Relaxed structures from a DFT study of interstitial S inside the layer in free-standing monolayer GaS

They can include metastable forms and reference structures, such as a clean host or a free molecule. Learned potentials proposed many of the starting structures, and made any amorphous part.

A slab (Ga72S73, charge +2), relaxed in r2SCAN+rVV10:
145
Lattice="21.4627 0 0 -10.7314 18.5873 0 0 0 21" pbc="T T F"
S 0.223 2.195 7.563
S 17.795 1.989 8.103
S 8.831 17.507 8.086
S 3.612 2.099 8.217
S 7.167 2.069 8.21
S 10.735 2.061 8.203
S 14.311 2.06 8.228
S 1.837 5.177 8.214
S 5.399 5.182 8.192
S 8.956 5.166 8.206
S 12.519 5.161 8.204
S 16.081 5.155 8.177
S -3.571 8.237 8.205
S 0.001 8.253 8.19
S 3.587 8.27 8.21
S 7.164 8.27 8.206
S 10.737 8.263 8.205
S 14.31 8.257 8.213
S -1.798 11.344 8.215
S -5.372 11.355 8.212
S 1.781 11.35 8.209
S 5.365 11.363 8.203
S 8.941 11.357 8.204
S 12.518 11.36 8.213
S -0.015 14.448 8.209
S 3.56 14.442 8.205
S 10.716 14.445 8.18
S -7.173 14.473 8.206
S -3.595 14.455 8.214
S 7.152 14.459 8.23
S 1.768 17.546 8.205
S 5.318 17.526 8.191
S -5.374 17.559 8.191
S -1.8 17.551 8.209
S -8.956 17.585 8.348
S -1.767 5.138 8.354
Ga 21.353 0.181 8.584
Ga -1.681 2.915 8.58
Ga 1.793 3.102 9.237
Ga 7.158 0.002 9.283
Ga 10.718 -0.002 9.285
Ga 3.656 0.059 9.298
Ga 5.421 3.141 9.287
Ga 8.96 3.105 9.284
Ga 12.503 3.103 9.286
Ga 16.071 3.127 9.281
Ga 0.097 6.237 9.297
Ga 3.643 6.222 9.286
Ga 7.184 6.212 9.284
Ga 10.734 6.203 9.285
Ga 14.286 6.198 9.283
Ga 17.801 6.203 9.297
Ga -1.787 9.284 9.286
Ga 1.793 9.296 9.283
Ga 5.381 9.304 9.284
Ga 8.951 9.292 9.285
Ga 12.517 9.291 9.286
Ga 16.096 9.291 9.285
Ga -3.583 12.388 9.288
Ga -0.008 12.385 9.286
Ga 3.57 12.38 9.285
Ga 7.152 12.373 9.286
Ga 10.723 12.369 9.283
Ga 14.305 12.391 9.285
Ga 12.484 15.415 9.298
Ga -5.373 15.495 9.286
Ga -1.799 15.485 9.286
Ga 1.771 15.478 9.284
Ga 5.331 15.467 9.286
Ga 8.955 15.457 9.28
Ga 7.087 18.539 9.276
Ga 3.542 18.568 9.286
S 20.434 1.439 10.5
Ga 7.157 0.002 11.726
Ga 10.717 -0.002 11.723
Ga 3.656 0.059 11.711
Ga 5.421 3.141 11.721
Ga 8.959 3.105 11.724
Ga 12.503 3.103 11.723
Ga 16.072 3.126 11.725
Ga 0.097 6.238 11.71
Ga 3.643 6.221 11.721
Ga 7.183 6.212 11.725
Ga 10.734 6.202 11.724
Ga 14.286 6.198 11.728
Ga 17.801 6.204 11.713
Ga -1.787 9.284 11.725
Ga 1.793 9.295 11.726
Ga 5.381 9.304 11.724
Ga 8.951 9.291 11.724
Ga 12.516 9.291 11.725
Ga 16.096 9.291 11.727
Ga -3.583 12.388 11.724
Ga -0.008 12.385 11.724
Ga 3.57 12.379 11.723
Ga 7.151 12.372 11.722
Ga 10.722 12.369 11.727
Ga 14.305 12.391 11.727
Ga 12.485 15.416 11.714
Ga -5.373 15.495 11.725
Ga -1.799 15.485 11.724
Ga 1.771 15.478 11.724
Ga 5.332 15.467 11.721
Ga 8.955 15.455 11.726
Ga 7.087 18.536 11.725
Ga 3.542 18.568 11.721
Ga 1.793 3.102 11.766
Ga 21.352 0.18 12.417
Ga -1.684 2.917 12.426
S -1.766 5.139 12.655
S -8.957 17.586 12.662
S 3.611 2.1 12.789
S 7.167 2.069 12.799
S 10.735 2.061 12.804
S 14.311 2.06 12.779
S 1.837 5.175 12.792
S 5.398 5.181 12.817
S 8.955 5.166 12.802
S 12.518 5.161 12.805
S 16.081 5.153 12.831
S -3.571 8.237 12.806
S 0.002 8.252 12.82
S 3.587 8.269 12.799
S 7.164 8.269 12.802
S 10.736 8.263 12.804
S 14.31 8.257 12.798
S -1.798 11.344 12.796
S 1.781 11.35 12.8
S -5.372 11.355 12.8
S 5.365 11.363 12.805
S 8.941 11.357 12.805
S 12.517 11.36 12.798
S -0.015 14.448 12.8
S 3.56 14.442 12.802
S 10.715 14.446 12.83
S -7.173 14.474 12.806
S -3.595 14.456 12.797
S 7.151 14.459 12.778
S 1.768 17.547 12.802
S 5.319 17.526 12.816
S -5.374 17.56 12.819
S -1.8 17.552 12.8
S 17.795 1.988 12.899
S 8.83 17.507 12.918
S 0.22 2.193 13.437

A slab (Ga72S73, charge +2), relaxed in r2SCAN+rVV10:
145
Lattice="21.4627 0 0 -10.7314 18.5873 0 0 0 21" pbc="T T F"
S 0.21 2.176 7.554
S 8.832 17.452 7.96
S 17.823 1.974 8.189
S 3.586 2.086 8.246
S 7.16 2.067 8.21
S 10.736 2.06 8.212
S 14.318 2.062 8.223
S 1.827 5.185 8.216
S 5.389 5.174 8.198
S 8.953 5.161 8.212
S 12.521 5.158 8.213
S 16.088 5.157 8.187
S -3.572 8.245 8.222
S 0.005 8.267 8.208
S 3.587 8.269 8.217
S 7.162 8.262 8.213
S 10.736 8.256 8.211
S 14.312 8.255 8.219
S 8.943 11.346 8.203
S -5.369 11.356 8.214
S -1.795 11.35 8.222
S 1.786 11.358 8.215
S 5.365 11.358 8.208
S 12.521 11.351 8.212
S 3.564 14.443 8.204
S 7.155 14.444 8.245
S 10.723 14.434 8.206
S -7.167 14.461 8.216
S -3.588 14.456 8.214
S -0.01 14.453 8.216
S -8.924 17.541 8.203
S 1.782 17.55 8.213
S 5.344 17.531 8.214
S -5.376 17.56 8.208
S -1.797 17.554 8.214
S -1.767 5.195 8.327
Ga -1.685 2.984 8.41
Ga 21.368 0.096 8.575
Ga 1.765 3.107 9.244
Ga 3.602 0.017 9.291
Ga 7.156 0.003 9.288
Ga 5.41 3.129 9.292
Ga 8.953 3.099 9.29
Ga 12.507 3.098 9.291
Ga 16.057 3.134 9.294
Ga 3.639 6.219 9.293
Ga 7.178 6.204 9.29
Ga 10.731 6.198 9.291
Ga 14.285 6.2 9.29
Ga 17.797 6.215 9.312
Ga 0.107 6.253 9.311
Ga -1.785 9.297 9.299
Ga 1.803 9.308 9.293
Ga 5.382 9.301 9.291
Ga 8.95 9.286 9.289
Ga 12.514 9.289 9.291
Ga 16.09 9.3 9.293
Ga -3.583 12.393 9.293
Ga -0.003 12.391 9.293
Ga 3.577 12.385 9.291
Ga 7.157 12.359 9.292
Ga 10.725 12.356 9.288
Ga 14.303 12.385 9.289
Ga 12.495 15.445 9.289
Ga -5.369 15.49 9.289
Ga -1.796 15.488 9.291
Ga 1.78 15.48 9.29
Ga 5.337 15.459 9.29
Ga 8.957 15.481 9.27
Ga 7.183 18.461 9.274
Ga -0.007 18.582 9.291
Ga 3.56 18.572 9.292
S 20.736 1.136 10.489
Ga 3.599 0.021 11.714
Ga 7.154 0.004 11.728
Ga 5.409 3.131 11.724
Ga 8.951 3.1 11.73
Ga 12.506 3.099 11.73
Ga 16.053 3.14 11.728
Ga 3.64 6.222 11.73
Ga 7.177 6.205 11.731
Ga 10.73 6.198 11.73
Ga 14.282 6.202 11.736
Ga 17.792 6.225 11.734
Ga 0.11 6.261 11.732
Ga -1.786 9.301 11.736
Ga 1.805 9.312 11.735
Ga 5.383 9.303 11.731
Ga 8.95 9.287 11.73
Ga 12.513 9.29 11.731
Ga 16.086 9.306 11.734
Ga -3.584 12.397 11.731
Ga -0.003 12.394 11.732
Ga 3.579 12.388 11.731
Ga 7.157 12.361 11.725
Ga 10.724 12.358 11.727
Ga 14.301 12.389 11.729
Ga 12.492 15.45 11.718
Ga -5.371 15.492 11.726
Ga -1.797 15.489 11.73
Ga 1.78 15.482 11.731
Ga 5.338 15.462 11.724
Ga 8.956 15.481 11.735
Ga 7.183 18.461 11.728
Ga -0.008 18.583 11.729
Ga 3.559 18.574 11.724
Ga 1.767 3.115 11.758
Ga 21.355 0.109 12.416
Ga -1.704 3.029 12.676
S -1.771 5.233 12.75
S 17.824 1.978 12.822
S 3.58 2.087 12.764
S 7.157 2.067 12.808
S 10.735 2.061 12.809
S 14.317 2.062 12.797
S 1.832 5.182 12.811
S 5.39 5.173 12.822
S 8.952 5.161 12.808
S 12.518 5.159 12.811
S 16.081 5.157 12.846
S -3.578 8.259 12.815
S 0.009 8.278 12.829
S 3.589 8.27 12.808
S 7.162 8.263 12.808
S 10.735 8.257 12.81
S 14.308 8.258 12.806
S 8.944 11.349 12.815
S -5.373 11.363 12.809
S -1.795 11.357 12.807
S 1.788 11.363 12.81
S 5.367 11.36 12.813
S 12.518 11.355 12.807
S 3.567 14.447 12.815
S 7.157 14.448 12.768
S 10.721 14.439 12.804
S -7.173 14.469 12.798
S -3.591 14.461 12.806
S -0.01 14.457 12.806
S 5.348 17.536 12.799
S -8.937 17.552 12.791
S -5.383 17.563 12.805
S -1.799 17.556 12.805
S 1.783 17.552 12.806
S 8.832 17.458 13.041
S 0.205 2.18 13.446

A slab (Ga72S73), relaxed in r2SCAN+rVV10:
145
Lattice="21.4627 0 0 -10.7314 18.5873 0 0 0 21" pbc="T T F"
S -8.777 17.483 7.816
S 8.782 17.483 7.816
S 0.003 2.191 7.973
S 7.158 2.068 8.196
S 10.734 2.066 8.21
S 14.31 2.067 8.194
S -1.79 5.151 8.233
S 1.795 5.151 8.233
S 5.371 5.16 8.2
S 8.947 5.167 8.205
S 12.52 5.167 8.205
S 16.096 5.16 8.198
S -3.574 8.256 8.201
S 0.003 8.256 8.197
S 3.579 8.256 8.202
S 7.159 8.267 8.208
S 10.734 8.27 8.206
S 14.308 8.267 8.207
S -5.363 11.359 8.207
S -1.785 11.353 8.205
S 1.79 11.353 8.205
S 5.368 11.359 8.208
S 8.949 11.375 8.195
S 12.519 11.375 8.195
S -7.139 14.452 8.199
S -3.564 14.452 8.195
S 0.003 14.455 8.206
S 3.569 14.452 8.195
S 7.144 14.452 8.199
S -1.786 17.554 8.203
S 1.791 17.554 8.202
S 3.574 2.051 8.254
S 17.894 2.051 8.253
S 10.734 14.519 8.309
S -5.364 17.557 8.252
S 5.369 17.557 8.25
Ga 10.734 18.555 8.41
Ga 7.167 0.009 9.285
Ga 14.301 0.009 9.284
Ga -1.752 3.064 9.272
Ga 1.757 3.064 9.273
Ga 5.385 3.101 9.284
Ga 8.944 3.101 9.278
Ga 12.524 3.101 9.278
Ga 16.083 3.101 9.283
Ga 0.003 6.202 9.283
Ga 3.592 6.196 9.282
Ga 7.159 6.2 9.278
Ga 10.734 6.204 9.278
Ga 14.309 6.2 9.277
Ga 17.876 6.196 9.281
Ga -5.361 9.295 9.277
Ga -1.785 9.288 9.277
Ga 1.79 9.288 9.277
Ga 5.366 9.295 9.278
Ga 8.947 9.312 9.276
Ga 12.52 9.312 9.276
Ga -7.155 12.4 9.278
Ga -3.572 12.392 9.277
Ga 0.003 12.388 9.278
Ga 3.577 12.392 9.277
Ga 7.16 12.4 9.279
Ga 10.734 12.4 9.284
Ga -5.354 15.467 9.281
Ga -1.786 15.488 9.278
Ga 1.792 15.488 9.278
Ga 5.359 15.467 9.281
Ga -8.898 15.604 9.266
Ga 8.903 15.603 9.266
Ga -7.24 18.533 9.259
Ga 7.245 18.532 9.259
Ga 0.003 18.583 9.279
S 10.734 17.914 10.501
Ga 7.167 0.009 11.713
Ga 14.301 0.009 11.712
Ga -1.752 3.064 11.726
Ga 1.757 3.064 11.727
Ga 5.385 3.102 11.715
Ga 8.944 3.101 11.718
Ga 12.524 3.101 11.717
Ga 16.083 3.101 11.713
Ga 0.003 6.203 11.713
Ga 3.592 6.197 11.714
Ga 7.159 6.2 11.717
Ga 10.734 6.205 11.715
Ga 14.309 6.2 11.716
Ga 17.875 6.197 11.713
Ga -5.361 9.295 11.714
Ga -1.785 9.288 11.716
Ga 1.79 9.288 11.716
Ga 5.366 9.296 11.715
Ga 8.947 9.312 11.716
Ga 12.52 9.312 11.715
Ga -7.155 12.4 11.714
Ga -3.572 12.392 11.716
Ga 0.003 12.388 11.715
Ga 3.577 12.392 11.716
Ga 7.16 12.4 11.715
Ga 10.734 12.4 11.71
Ga -5.353 15.467 11.715
Ga -1.786 15.488 11.717
Ga 1.791 15.488 11.716
Ga 5.359 15.467 11.715
Ga -8.899 15.604 11.731
Ga 8.903 15.604 11.731
Ga -7.24 18.532 11.741
Ga 7.245 18.532 11.74
Ga 0.003 18.583 11.717
Ga 10.734 18.554 12.592
S 3.574 2.051 12.746
S 17.893 2.052 12.745
S 10.734 14.518 12.687
S -5.364 17.556 12.746
S 5.369 17.556 12.746
S 7.159 2.068 12.802
S 10.734 2.066 12.786
S 14.309 2.068 12.801
S -1.79 5.152 12.763
S 1.795 5.152 12.764
S 5.372 5.161 12.797
S 8.948 5.168 12.789
S 12.521 5.168 12.788
S 16.096 5.161 12.795
S -3.574 8.257 12.791
S 0.002 8.257 12.797
S 3.579 8.257 12.792
S 7.159 8.267 12.786
S 10.734 8.27 12.786
S 14.308 8.267 12.785
S -5.363 11.359 12.785
S -1.785 11.353 12.788
S 1.79 11.353 12.788
S 5.368 11.359 12.786
S 8.949 11.375 12.798
S 12.519 11.375 12.798
S -7.139 14.451 12.795
S -3.563 14.451 12.8
S 0.003 14.454 12.788
S 3.568 14.451 12.799
S 7.144 14.451 12.796
S -1.786 17.554 12.794
S 1.791 17.554 12.793
S 0.002 2.192 13.027
S -8.777 17.482 13.184
S 8.781 17.482 13.184

A slab (Ga72S73, charge +2), relaxed in HSE06:
145
Lattice="21.5908 0 0 -10.7954 18.6982 0 0 0 21" pbc="T T F"
S 0.2 2.186 7.551
S 8.888 17.559 7.951
S 17.929 1.996 8.169
S 3.592 2.099 8.242
S 7.196 2.083 8.196
S 10.797 2.078 8.2
S 14.402 2.081 8.21
S 1.833 5.217 8.196
S 5.414 5.206 8.186
S 9 5.195 8.198
S 12.589 5.194 8.197
S 16.176 5.195 8.17
S -1.786 5.265 8.243
S -3.602 8.307 8.203
S 0.005 8.326 8.192
S 3.606 8.322 8.199
S 7.2 8.314 8.198
S 10.795 8.309 8.196
S 14.39 8.311 8.2
S -5.405 11.432 8.198
S -1.807 11.428 8.203
S 1.797 11.434 8.199
S 5.395 11.43 8.195
S 8.994 11.418 8.19
S 12.591 11.424 8.196
S -3.611 14.549 8.2
S -0.009 14.547 8.203
S 3.588 14.539 8.192
S 7.197 14.534 8.229
S 10.785 14.526 8.204
S -7.214 14.553 8.208
S -8.977 17.645 8.167
S 5.391 17.65 8.216
S -5.414 17.671 8.203
S -1.808 17.665 8.202
S 1.796 17.662 8.2
Ga -1.723 3.054 8.257
Ga 21.499 0.085 8.568
Ga 1.77 3.136 9.236
Ga 3.608 0.014 9.275
Ga 7.197 0.008 9.268
Ga 10.789 0 9.269
Ga 5.434 3.148 9.272
Ga 9 3.122 9.267
Ga 12.578 3.123 9.268
Ga 16.147 3.162 9.27
Ga 7.214 6.244 9.267
Ga 10.788 6.239 9.268
Ga 14.361 6.246 9.265
Ga 0.101 6.293 9.275
Ga 3.653 6.262 9.269
Ga 17.902 6.262 9.275
Ga 8.998 9.345 9.267
Ga 12.583 9.349 9.267
Ga -1.8 9.363 9.269
Ga 1.815 9.372 9.267
Ga 5.411 9.36 9.268
Ga 16.177 9.365 9.267
Ga 7.197 12.438 9.271
Ga 10.787 12.431 9.268
Ga -3.607 12.474 9.268
Ga -0.004 12.472 9.268
Ga 3.599 12.467 9.268
Ga 14.384 12.462 9.268
Ga -5.402 15.586 9.27
Ga -1.808 15.586 9.269
Ga 1.792 15.58 9.268
Ga 5.373 15.558 9.272
Ga 9.003 15.572 9.255
Ga 12.57 15.551 9.272
Ga 7.248 18.581 9.263
Ga 3.584 18.69 9.273
S 20.948 1.106 10.5
Ga 3.608 0.014 11.725
Ga 7.197 0.008 11.732
Ga 10.789 0 11.732
Ga 5.434 3.148 11.729
Ga 9 3.122 11.733
Ga 12.578 3.123 11.732
Ga 16.147 3.162 11.73
Ga 7.214 6.244 11.733
Ga 10.788 6.239 11.732
Ga 14.361 6.246 11.735
Ga 0.101 6.293 11.724
Ga 3.654 6.262 11.731
Ga 17.902 6.262 11.724
Ga 8.998 9.345 11.733
Ga 12.583 9.349 11.732
Ga -1.8 9.363 11.73
Ga 1.815 9.372 11.732
Ga 5.411 9.36 11.732
Ga 16.177 9.365 11.732
Ga 7.197 12.437 11.729
Ga 10.787 12.431 11.731
Ga -3.607 12.474 11.731
Ga -0.005 12.472 11.731
Ga 3.599 12.467 11.733
Ga 14.384 12.462 11.732
Ga -5.402 15.586 11.731
Ga -1.808 15.586 11.732
Ga 1.792 15.58 11.733
Ga 5.373 15.558 11.73
Ga 9.003 15.572 11.746
Ga 12.57 15.551 11.729
Ga 7.248 18.583 11.74
Ga 3.584 18.69 11.728
Ga 1.771 3.137 11.766
Ga 21.499 0.085 12.432
Ga -1.722 3.054 12.744
S 17.93 1.997 12.832
S 3.592 2.099 12.759
S 7.196 2.084 12.804
S 10.797 2.078 12.801
S 14.402 2.081 12.791
S 1.833 5.218 12.804
S 5.414 5.206 12.814
S 9 5.196 12.802
S 12.589 5.195 12.803
S 16.177 5.196 12.829
S -1.785 5.265 12.755
S -3.602 8.307 12.795
S 0.005 8.326 12.807
S 3.606 8.322 12.801
S 7.2 8.314 12.802
S 10.795 8.309 12.803
S 14.391 8.311 12.799
S -5.405 11.432 12.801
S -1.807 11.427 12.797
S 1.796 11.434 12.801
S 5.395 11.43 12.805
S 8.994 11.418 12.81
S 12.591 11.423 12.803
S -3.611 14.549 12.8
S -0.009 14.547 12.798
S 3.588 14.539 12.809
S 7.197 14.533 12.772
S 10.785 14.525 12.797
S -7.214 14.553 12.792
S -8.977 17.645 12.834
S -5.414 17.67 12.797
S -1.808 17.664 12.799
S 1.796 17.662 12.801
S 5.391 17.65 12.785
S 8.889 17.559 13.05
S 0.201 2.185 13.449

A slab (Ga72S73, charge +2), relaxed in HSE06:
145
Lattice="21.5908 0 0 -10.7954 18.6982 0 0 0 21" pbc="T T F"
S 0.202 2.184 7.553
S 8.891 17.557 7.951
S 17.933 1.997 8.165
S 3.594 2.097 8.243
S 7.199 2.082 8.197
S 10.799 2.077 8.2
S 14.405 2.08 8.209
S 1.834 5.216 8.197
S 5.417 5.204 8.186
S 9.003 5.194 8.199
S 12.592 5.193 8.197
S 16.18 5.195 8.171
S -1.784 5.27 8.232
S -3.599 8.307 8.204
S 0.008 8.325 8.192
S 3.609 8.321 8.199
S 7.203 8.313 8.199
S 10.798 8.308 8.197
S 14.393 8.311 8.201
S -5.402 11.431 8.199
S -1.804 11.427 8.203
S 1.799 11.433 8.199
S 5.398 11.428 8.195
S 8.997 11.417 8.191
S 12.594 11.423 8.198
S -3.608 14.548 8.201
S -0.006 14.546 8.203
S 3.591 14.538 8.192
S 7.2 14.532 8.23
S 10.788 14.524 8.205
S -7.211 14.551 8.209
S -8.973 17.642 8.168
S 5.394 17.649 8.216
S -5.411 17.669 8.203
S -1.806 17.663 8.202
S 1.799 17.661 8.2
Ga -1.721 3.059 8.253
Ga 21.503 0.08 8.571
Ga 1.771 3.135 9.235
Ga 3.611 0.012 9.276
Ga 7.199 0.006 9.269
Ga 10.791 -0.001 9.269
Ga 5.437 3.147 9.272
Ga 9.002 3.12 9.268
Ga 12.581 3.122 9.268
Ga 16.151 3.16 9.269
Ga 7.217 6.243 9.268
Ga 10.791 6.237 9.268
Ga 14.363 6.245 9.264
Ga 0.1 6.291 9.273
Ga 3.656 6.261 9.268
Ga 17.907 6.261 9.274
Ga 9.001 9.344 9.268
Ga 12.586 9.348 9.268
Ga -1.797 9.362 9.269
Ga 1.818 9.371 9.267
Ga 5.414 9.359 9.268
Ga 16.18 9.364 9.268
Ga 7.2 12.436 9.272
Ga 10.789 12.43 9.27
Ga -3.604 12.473 9.269
Ga -0.002 12.471 9.269
Ga 3.601 12.466 9.268
Ga 14.387 12.461 9.269
Ga 12.573 15.548 9.273
Ga -5.4 15.585 9.27
Ga -1.805 15.585 9.269
Ga 1.795 15.579 9.268
Ga 5.376 15.557 9.272
Ga 9.006 15.57 9.256
Ga 7.251 18.582 9.262
Ga 3.586 18.689 9.273
S 20.951 1.098 10.501
Ga 3.611 0.011 11.726
Ga 7.199 0.006 11.733
Ga 10.791 -0.001 11.732
Ga 5.437 3.147 11.728
Ga 9.002 3.12 11.733
Ga 12.581 3.122 11.732
Ga 16.152 3.16 11.729
Ga 7.217 6.243 11.733
Ga 10.791 6.237 11.732
Ga 14.363 6.245 11.735
Ga 0.1 6.291 11.724
Ga 3.656 6.261 11.73
Ga 17.907 6.26 11.724
Ga 9.001 9.344 11.733
Ga 12.586 9.348 11.733
Ga -1.797 9.362 11.729
Ga 1.818 9.371 11.733
Ga 5.414 9.359 11.733
Ga 16.18 9.363 11.732
Ga 7.2 12.436 11.73
Ga 10.79 12.43 11.733
Ga -3.604 12.473 11.732
Ga -0.001 12.471 11.732
Ga 3.601 12.466 11.733
Ga 14.387 12.461 11.733
Ga 12.573 15.548 11.73
Ga -5.4 15.585 11.732
Ga -1.805 15.585 11.732
Ga 1.795 15.579 11.733
Ga 5.376 15.557 11.73
Ga 9.006 15.57 11.747
Ga 7.251 18.582 11.739
Ga 3.586 18.689 11.728
Ga 1.772 3.134 11.765
Ga 21.503 0.079 12.43
Ga -1.72 3.057 12.743
S 17.933 1.996 12.834
S 3.595 2.097 12.757
S 7.199 2.082 12.804
S 10.799 2.077 12.801
S 14.405 2.08 12.79
S 1.834 5.216 12.801
S 5.417 5.204 12.814
S 9.003 5.194 12.802
S 12.592 5.193 12.803
S 16.18 5.194 12.827
S -1.784 5.268 12.763
S -3.599 8.306 12.795
S 0.008 8.324 12.806
S 3.608 8.321 12.801
S 7.203 8.312 12.802
S 10.798 8.308 12.804
S 14.394 8.31 12.799
S -5.402 11.43 12.802
S -1.804 11.426 12.797
S 1.799 11.433 12.801
S 5.398 11.428 12.806
S 8.997 11.416 12.811
S 12.594 11.422 12.804
S -3.608 14.548 12.801
S -0.006 14.546 12.798
S 3.591 14.538 12.809
S 7.199 14.532 12.772
S 10.788 14.524 12.798
S -7.21 14.551 12.794
S -8.973 17.642 12.835
S 5.394 17.649 12.785
S -5.411 17.669 12.799
S -1.805 17.663 12.799
S 1.799 17.661 12.801
S 8.891 17.557 13.052
S 0.203 2.183 13.447

A slab (Ga72S73, charge +1, net moment 1 μB), relaxed in HSE06:
145
Lattice="21.5908 0 0 -10.7954 18.6982 0 0 0 21" pbc="T T F"
S 8.814 17.618 7.752
S -8.83 17.607 7.871
S 0.009 2.161 8.051
S 3.613 2.079 8.227
S 7.208 2.087 8.192
S 10.797 2.084 8.204
S 14.387 2.086 8.192
S 17.991 2.061 8.25
S -1.799 5.177 8.22
S 1.805 5.183 8.221
S 5.406 5.199 8.197
S 9.002 5.203 8.202
S 12.595 5.202 8.202
S 16.192 5.193 8.198
S -3.596 8.304 8.203
S 0.001 8.303 8.199
S 3.6 8.308 8.202
S 7.2 8.32 8.207
S 10.799 8.32 8.205
S 14.395 8.317 8.205
S -5.396 11.429 8.206
S -1.798 11.421 8.204
S 1.799 11.422 8.208
S 5.394 11.43 8.196
S 9.001 11.436 8.179
S 12.595 11.441 8.19
S -7.181 14.543 8.205
S -3.587 14.541 8.193
S -0.003 14.542 8.204
S 3.578 14.537 8.182
S -5.39 17.669 8.243
S -1.797 17.662 8.198
S 1.793 17.662 8.204
S 5.378 17.67 8.22
S 7.174 14.547 8.305
S 10.821 14.593 8.341
Ga 10.794 18.628 8.435
Ga 8.991 15.73 9.105
Ga 7.244 18.65 9.242
Ga -7.232 18.687 9.249
Ga 7.221 0.019 9.273
Ga 10.791 0.006 9.269
Ga 14.368 0.022 9.272
Ga -1.787 3.096 9.268
Ga 1.806 3.102 9.266
Ga 5.431 3.132 9.271
Ga 9.002 3.127 9.268
Ga 12.591 3.127 9.269
Ga 16.166 3.127 9.273
Ga 0.001 6.235 9.272
Ga 3.613 6.235 9.271
Ga 7.205 6.238 9.269
Ga 10.799 6.239 9.27
Ga 14.393 6.237 9.269
Ga 17.985 6.232 9.271
Ga -5.392 9.349 9.27
Ga -1.797 9.344 9.27
Ga 1.797 9.343 9.27
Ga 5.394 9.349 9.269
Ga 9.002 9.353 9.266
Ga 12.599 9.357 9.267
Ga 7.199 12.415 9.277
Ga 10.796 12.423 9.277
Ga -7.192 12.466 9.27
Ga -3.592 12.467 9.269
Ga -0.003 12.463 9.27
Ga 3.591 12.467 9.269
Ga -5.372 15.569 9.271
Ga -1.799 15.586 9.269
Ga 1.787 15.583 9.268
Ga 5.318 15.603 9.278
Ga -8.917 15.7 9.259
S 10.45 17.861 10.5
Ga 7.221 0.019 11.728
Ga 10.791 0.006 11.732
Ga 14.368 0.022 11.73
Ga -1.786 3.096 11.734
Ga 1.806 3.102 11.736
Ga 5.431 3.132 11.729
Ga 9.002 3.127 11.733
Ga 12.591 3.127 11.733
Ga 16.166 3.127 11.729
Ga 0.001 6.235 11.73
Ga 3.613 6.235 11.731
Ga 7.205 6.238 11.732
Ga 10.799 6.239 11.732
Ga 14.393 6.237 11.733
Ga 17.985 6.232 11.731
Ga -5.392 9.349 11.732
Ga -1.797 9.344 11.733
Ga 1.797 9.343 11.732
Ga 5.395 9.349 11.733
Ga 9.002 9.353 11.734
Ga 12.599 9.357 11.733
Ga 7.199 12.415 11.724
Ga 10.796 12.424 11.722
Ga -7.192 12.466 11.729
Ga -3.593 12.467 11.732
Ga -0.003 12.464 11.732
Ga 3.591 12.467 11.733
Ga -5.372 15.569 11.728
Ga -1.799 15.586 11.732
Ga 1.787 15.583 11.734
Ga 5.318 15.603 11.724
Ga -8.917 15.701 11.74
Ga 7.244 18.649 11.76
Ga -7.232 18.687 11.751
Ga 8.993 15.732 11.891
Ga 10.795 18.628 12.566
S 7.176 14.549 12.694
S 10.822 14.593 12.657
S 3.613 2.079 12.773
S 7.207 2.086 12.809
S 10.797 2.084 12.798
S 14.387 2.086 12.811
S 17.991 2.06 12.752
S -1.799 5.177 12.782
S 1.805 5.183 12.78
S 5.406 5.199 12.804
S 9.001 5.203 12.8
S 12.595 5.202 12.8
S 16.192 5.193 12.804
S -3.596 8.305 12.799
S 0.001 8.303 12.803
S 3.6 8.308 12.799
S 7.201 8.32 12.794
S 10.799 8.32 12.796
S 14.395 8.317 12.796
S -5.396 11.429 12.795
S -1.798 11.421 12.798
S 1.799 11.422 12.795
S 5.395 11.431 12.805
S 9.001 11.436 12.821
S 12.595 11.442 12.809
S -7.181 14.543 12.794
S -3.587 14.541 12.808
S -0.004 14.542 12.798
S 3.578 14.537 12.82
S -5.391 17.668 12.756
S -1.798 17.662 12.804
S 1.793 17.662 12.799
S 5.378 17.67 12.782
S 0.01 2.16 12.951
S -8.829 17.607 13.128
S 8.815 17.617 13.248
